Relaxed structures: Fm-3m MgSe(100) on F-43m CdS(100)

5 cells of MgSe(100) on 4 of CdS(100), with [031] along [01-1]; the film is strained by −3.8% and −3.8% in the plane and +2.5% along its normal. The learned potential PET-MAD placed the film on the substrate, for up to three pairs of terminations. DFT then relaxed up to 6 Å on each side of the interface, with the rest of the substrate held and the rest of the film rigid, and the same atoms of each slab alone.

The interface (32 Cd, 35 Mg, 32 S and 35 Se atoms), relaxed in r2SCAN+rVV10:
134
Lattice="0 8.2902 0 -8.2902 0 0 0 0 56" pbc="T T F"
Cd -4.143 4.137 7.498
Cd -8.288 8.282 7.498
S -6.468 4.144 7.702
S -1.817 4.143 7.699
S -5.963 8.288 7.699
S -2.323 8.289 7.702
Cd -6.217 2.069 9.19
Cd -2.072 2.071 9.192
Cd -6.217 6.216 9.192
Cd -2.072 6.214 9.19
S -4.145 2.085 10.675
S 0.001 2.061 10.675
S -4.144 6.206 10.675
S 0 6.23 10.675
Cd -4.145 0 12.124
Cd 0 0 12.124
Cd -4.145 4.145 12.124
Cd 0 4.145 12.124
S -6.218 0 13.59
S -2.072 0 13.59
S -6.218 4.145 13.59
S -2.072 4.145 13.59
Cd -6.218 2.072 15.056
Cd -2.072 2.072 15.056
Cd -6.218 6.218 15.056
Cd -2.072 6.218 15.056
S -4.145 2.072 16.521
S 0 2.072 16.521
S -4.145 6.218 16.521
S 0 6.218 16.521
Cd -4.145 0 17.987
Cd 0 0 17.987
Cd -4.145 4.145 17.987
Cd 0 4.145 17.987
S -6.218 0 19.452
S -2.072 0 19.452
S -6.218 4.145 19.452
S -2.072 4.145 19.452
Cd -6.218 2.072 20.918
Cd -2.072 2.072 20.918
Cd -6.218 6.218 20.918
Cd -2.072 6.218 20.918
S -4.145 2.072 22.383
S 0 2.072 22.383
S -4.145 6.218 22.383
S 0 6.218 22.383
Cd -4.145 0 23.849
Cd 0 0 23.849
Cd -4.145 4.145 23.849
Cd 0 4.145 23.849
S -6.23 4.191 25.322
S -2.06 4.186 25.275
S -6.205 8.245 25.322
S -2.084 8.242 25.275
Cd -6.21 2.073 26.75
Cd -2.063 2.068 26.655
Cd -2.075 6.214 26.769
Cd -6.222 6.219 26.863
S -0.027 1.866 28.132
S -4.101 2.276 28.132
S -4.106 5.942 28.322
S -0.047 6.493 28.327
Cd -3.8 0.033 28.899
Cd -0.338 4.109 28.891
Mg -3.865 5.312 30.83
Mg -0.292 7.085 30.848
Se -1.284 4.538 31.366
Se -2.874 7.861 31.374
Se -6.222 6.197 31.582
Se -7.874 1.222 31.668
Se -4.573 2.886 31.667
Mg -2.078 2.055 31.845
Mg -5.412 0.406 31.938
Mg -7.035 3.701 31.936
Mg -7.887 1.163 34.409
Mg -4.558 2.947 34.407
Mg -6.222 6.199 34.387
Se -5.345 0.406 34.52
Se -2.078 2.055 34.474
Se -7.101 3.703 34.52
Se -3.737 5.396 34.481
Se -0.418 7.003 34.477
Mg -1.294 4.584 34.584
Mg -2.861 7.815 34.582
Mg -5.394 0.396 37.285
Se -7.881 1.225 37.285
Mg -2.078 2.054 37.285
Se -4.565 2.883 37.285
Mg -7.052 3.712 37.285
Se -1.249 4.541 37.285
Mg -3.736 5.37 37.285
Se -6.223 6.199 37.285
Mg -0.419 7.028 37.285
Se -2.907 7.857 37.285
Se -5.394 0.396 40.078
Mg -7.881 1.225 40.078
Se -2.078 2.054 40.078
Mg -4.565 2.883 40.078
Se -7.052 3.712 40.078
Mg -1.249 4.541 40.078
Se -3.736 5.37 40.078
Mg -6.223 6.199 40.078
Se -0.419 7.028 40.078
Mg -2.907 7.857 40.078
Mg -5.394 0.396 42.87
Se -7.881 1.225 42.87
Mg -2.078 2.054 42.87
Se -4.565 2.883 42.87
Mg -7.052 3.712 42.87
Se -1.249 4.541 42.87
Mg -3.736 5.37 42.87
Se -6.223 6.199 42.87
Mg -0.419 7.028 42.87
Se -2.907 7.857 42.87
Se -5.397 0.393 45.619
Se -2.081 2.051 45.619
Se -7.055 3.709 45.619
Se -3.739 5.367 45.619
Se -0.422 7.025 45.619
Mg -7.884 1.223 45.752
Mg -4.567 2.881 45.752
Mg -1.251 4.539 45.752
Mg -6.226 6.197 45.752
Mg -2.909 7.855 45.752
Mg -5.397 0.392 48.282
Mg -2.081 2.05 48.282
Mg -7.055 3.708 48.282
Mg -3.739 5.366 48.282
Mg -0.423 7.024 48.282
Se -7.884 1.22 48.538
Se -4.568 2.878 48.538
Se -1.252 4.536 48.538
Se -6.226 6.194 48.538
Se -2.91 7.852 48.538

The strained slab of Fm-3m MgSe(100) alone (35 Mg and 35 Se atoms), relaxed in r2SCAN+rVV10:
70
Lattice="0 8.2902 0 -8.2902 0 0 0 0 30.24" pbc="T T F"
Se -7.878 1.225 6.637
Se -4.562 2.883 6.638
Se -1.246 4.541 6.637
Se -6.22 6.2 6.637
Se -2.904 7.857 6.637
Mg -5.391 0.396 6.91
Mg -2.076 2.054 6.91
Mg -7.049 3.712 6.91
Mg -3.734 5.37 6.91
Mg -0.417 7.029 6.91
Mg -7.878 1.226 9.448
Mg -4.562 2.884 9.45
Mg -1.246 4.542 9.447
Mg -6.22 6.2 9.449
Mg -2.904 7.858 9.448
Se -5.391 0.397 9.563
Se -2.075 2.055 9.563
Se -7.049 3.713 9.563
Se -3.733 5.371 9.563
Se -0.417 7.029 9.563
Mg -5.391 0.398 12.327
Se -7.878 1.227 12.327
Mg -2.075 2.056 12.327
Se -4.562 2.885 12.327
Mg -7.049 3.714 12.327
Se -1.246 4.543 12.327
Mg -3.733 5.372 12.327
Se -6.22 6.201 12.327
Mg -0.417 7.03 12.327
Se -2.904 7.859 12.327
Se -5.391 0.398 15.119
Mg -7.878 1.227 15.119
Se -2.075 2.056 15.119
Mg -4.562 2.885 15.119
Se -7.049 3.714 15.119
Mg -1.246 4.543 15.119
Se -3.733 5.372 15.119
Mg -6.22 6.201 15.119
Se -0.417 7.03 15.119
Mg -2.904 7.859 15.119
Mg -5.391 0.398 17.912
Se -7.878 1.227 17.912
Mg -2.075 2.056 17.912
Se -4.562 2.885 17.912
Mg -7.049 3.714 17.912
Se -1.246 4.543 17.912
Mg -3.733 5.372 17.912
Se -6.22 6.201 17.912
Mg -0.417 7.03 17.912
Se -2.904 7.859 17.912
Se -5.394 0.394 20.66
Se -2.078 2.052 20.66
Se -7.052 3.71 20.66
Se -3.736 5.368 20.66
Se -0.42 7.026 20.66
Mg -7.881 1.224 20.793
Mg -4.565 2.882 20.793
Mg -1.249 4.54 20.793
Mg -6.223 6.199 20.793
Mg -2.907 7.856 20.793
Mg -5.395 0.394 23.324
Mg -2.079 2.052 23.324
Mg -7.053 3.71 23.324
Mg -3.737 5.368 23.324
Mg -0.421 7.026 23.324
Se -7.881 1.221 23.579
Se -4.565 2.879 23.579
Se -1.249 4.537 23.579
Se -6.223 6.195 23.579
Se -2.907 7.854 23.579

The interface (32 Cd, 35 Mg, 32 S and 35 Se atoms), relaxed in r2SCAN+rVV10:
134
Lattice="0 8.2902 0 -8.2902 0 0 0 0 56" pbc="T T F"
S -6.318 4.136 6.52
S -2.173 8.281 6.52
Cd -2.044 1.603 8.267
Cd -6.193 2.537 8.279
Cd -6.189 5.748 8.267
Cd -2.048 6.682 8.279
S -8.282 2.068 9.682
S -4.129 2.076 9.678
S -8.274 6.221 9.678
S -4.137 6.213 9.682
Cd -4.167 0.001 11.15
Cd -4.126 4.144 11.155
Cd -0.021 4.146 11.15
Cd -8.271 8.289 11.155
S -6.218 0 12.608
S -2.072 0 12.608
S -6.218 4.145 12.608
S -2.072 4.145 12.608
Cd -6.218 2.072 14.074
Cd -2.072 2.072 14.074
Cd -6.218 6.218 14.074
Cd -2.072 6.218 14.074
S -4.145 2.072 15.539
S 0 2.072 15.539
S -4.145 6.218 15.539
S 0 6.218 15.539
Cd -4.145 0 17.005
Cd 0 0 17.005
Cd -4.145 4.145 17.005
Cd 0 4.145 17.005
S -6.218 0 18.47
S -2.072 0 18.47
S -6.218 4.145 18.47
S -2.072 4.145 18.47
Cd -6.218 2.072 19.936
Cd -2.072 2.072 19.936
Cd -6.218 6.218 19.936
Cd -2.072 6.218 19.936
S -4.145 2.072 21.401
S 0 2.072 21.401
S -4.145 6.218 21.401
S 0 6.218 21.401
Cd -4.145 0 22.867
Cd 0 0 22.867
Cd -4.145 4.145 22.867
Cd 0 4.145 22.867
S -6.218 0 24.332
S -2.072 0 24.332
S -6.218 4.145 24.332
S -2.072 4.145 24.332
Cd -6.346 2.076 25.741
Cd -2.285 2.057 25.715
Cd -6.132 6.198 25.852
Cd -1.981 6.259 25.891
S -0.178 1.769 27.012
S -4.291 2.264 27.163
S -4.099 6.707 27.32
S -8.153 5.936 27.555
Cd -3.721 4.526 28.237
Cd -7.611 8.163 28.554
Cd -0.022 3.47 28.879
Cd -4.071 1.471 29.584
S -6.642 1.712 29.924
S -2.338 3.436 29.933
Se -3.705 0.723 32.126
Mg -6.282 1.621 32.454
Mg -2.861 3.363 32.453
Se -5.392 4.139 32.477
Se -7.069 7.386 32.524
Se -2.043 5.846 32.637
Mg -1.226 0.005 32.83
Se -0.435 2.477 32.763
Mg -4.562 6.592 32.773
Mg -7.883 4.937 32.879
Mg -5.373 4.113 35.286
Mg -7.054 7.464 35.327
Se -6.19 1.627 35.357
Mg -0.41 2.476 35.42
Se -2.922 3.281 35.389
Mg -2.075 5.762 35.352
Se -4.559 6.642 35.425
Se -7.85 4.971 35.514
Se -1.277 8.276 35.475
Mg -3.746 0.838 35.603
Se -3.732 0.814 38.234
Mg -6.219 1.643 38.234
Se -0.416 2.473 38.234
Mg -2.903 3.301 38.234
Se -5.39 4.13 38.234
Mg -7.877 4.96 38.234
Se -2.074 5.788 38.234
Mg -4.561 6.617 38.234
Se -7.048 7.447 38.234
Mg -1.245 8.276 38.234
Mg -3.732 0.814 41.027
Se -6.219 1.643 41.027
Mg -0.416 2.473 41.027
Se -2.903 3.301 41.027
Mg -5.39 4.13 41.027
Se -7.877 4.96 41.027
Mg -2.074 5.788 41.027
Se -4.561 6.617 41.027
Mg -7.048 7.447 41.027
Se -1.245 8.276 41.027
Se -3.732 0.814 43.819
Mg -6.219 1.643 43.819
Se -0.416 2.473 43.819
Mg -2.903 3.301 43.819
Se -5.39 4.13 43.819
Mg -7.877 4.96 43.819
Se -2.074 5.788 43.819
Mg -4.561 6.617 43.819
Se -7.048 7.447 43.819
Mg -1.245 8.276 43.819
Se -6.222 1.64 46.568
Se -2.906 3.298 46.568
Se -7.88 4.956 46.568
Se -4.564 6.614 46.568
Se -1.248 8.272 46.568
Mg -3.735 0.812 46.701
Mg -0.419 2.47 46.701
Mg -5.393 4.128 46.701
Mg -2.077 5.786 46.701
Mg -7.051 7.444 46.701
Mg -6.223 1.639 49.231
Mg -2.907 3.297 49.231
Mg -7.881 4.955 49.231
Mg -4.565 6.613 49.231
Mg -1.249 8.271 49.231
Se -3.735 0.809 49.487
Se -0.419 2.467 49.487
Se -5.393 4.125 49.487
Se -2.077 5.783 49.487
Se -7.051 7.441 49.487
